Relaxed structures from a DFT study of a free-standing (0001) film of 12 cation layers cut from α (corundum, R-3c) Al2O3; indexed on a 4.8 × 4.8 × 13.0 Å cell, bare

They can include metastable forms, forms that only their symmetry keeps from distorting, and reference structures, such as a clean host or a free molecule. Many lattices were held, and may come from another functional. Learned potentials proposed many of the starting structures, and made any amorphous part.

A bulk crystal (Al2O3), relaxed in r2SCAN+rVV10 with the lattice free:
{"group": "R-3c", "cell": {"a": 4.75, "c": 12.963}, "sites": [["Al", "12c", 0, 0, 0.1481], ["O", "18e", 0, 0.3063, 0.75]]}

A film (24 Al and 36 O atoms), relaxed in r2SCAN+rVV10:
60
Lattice="4.7496 0 0 2.3748 4.1133 0 0 0 38.1" pbc="T T F"
Al 2.386 4.097 7.017
O 1.692 0.024 7.162
O 3.886 1.42 7.161
O 1.581 2.622 7.161
Al 4.761 2.726 8.038
Al 2.387 1.355 8.301
O 5.499 1.445 9.307
O 3.284 2.728 9.308
O 5.503 4.005 9.307
Al 2.387 4.097 10.189
Al 4.762 2.726 10.633
O 4.039 1.247 11.486
O 1.655 2.839 11.486
O 3.844 4.091 11.486
Al 2.388 1.354 12.318
Al 2.388 4.097 12.814
O 3.115 0.095 13.647
O 0.934 1.355 13.647
O 3.115 2.614 13.647
Al 4.763 2.726 14.487
Al 2.388 1.354 14.966
O 4.036 1.466 15.808
O 6.218 2.726 15.808
O 4.036 3.986 15.808
Al 2.388 4.097 16.649
Al 4.763 2.726 17.129
O 0.741 1.244 17.97
O 3.116 2.837 17.97
O 5.683 4.097 17.97
Al 2.388 1.355 18.81
Al 2.389 4.097 19.291
O 1.662 0.095 20.131
O 3.844 1.355 20.131
O 1.662 2.615 20.132
Al 4.764 2.726 20.972
Al 2.389 1.355 21.452
O 5.492 1.466 22.293
O 3.309 2.726 22.293
O 5.492 3.986 22.293
Al 2.389 4.097 23.135
Al 4.764 2.726 23.614
O 4.037 1.243 24.454
O 1.662 2.838 24.454
O 3.844 4.097 24.454
Al 2.39 1.355 25.287
Al 2.389 4.097 25.783
O 3.113 0.091 26.615
O 0.933 1.361 26.615
O 3.122 2.613 26.615
Al 4.764 2.726 27.468
Al 2.389 1.355 27.911
O 4.023 1.448 28.793
O 6.242 2.724 28.793
O 4.027 4.007 28.793
Al 2.389 4.098 29.799
Al 4.764 2.726 30.063
O 5.458 1.315 30.939
O 3.195 2.831 30.939
O 5.639 4.033 30.939
Al 2.389 1.356 31.083
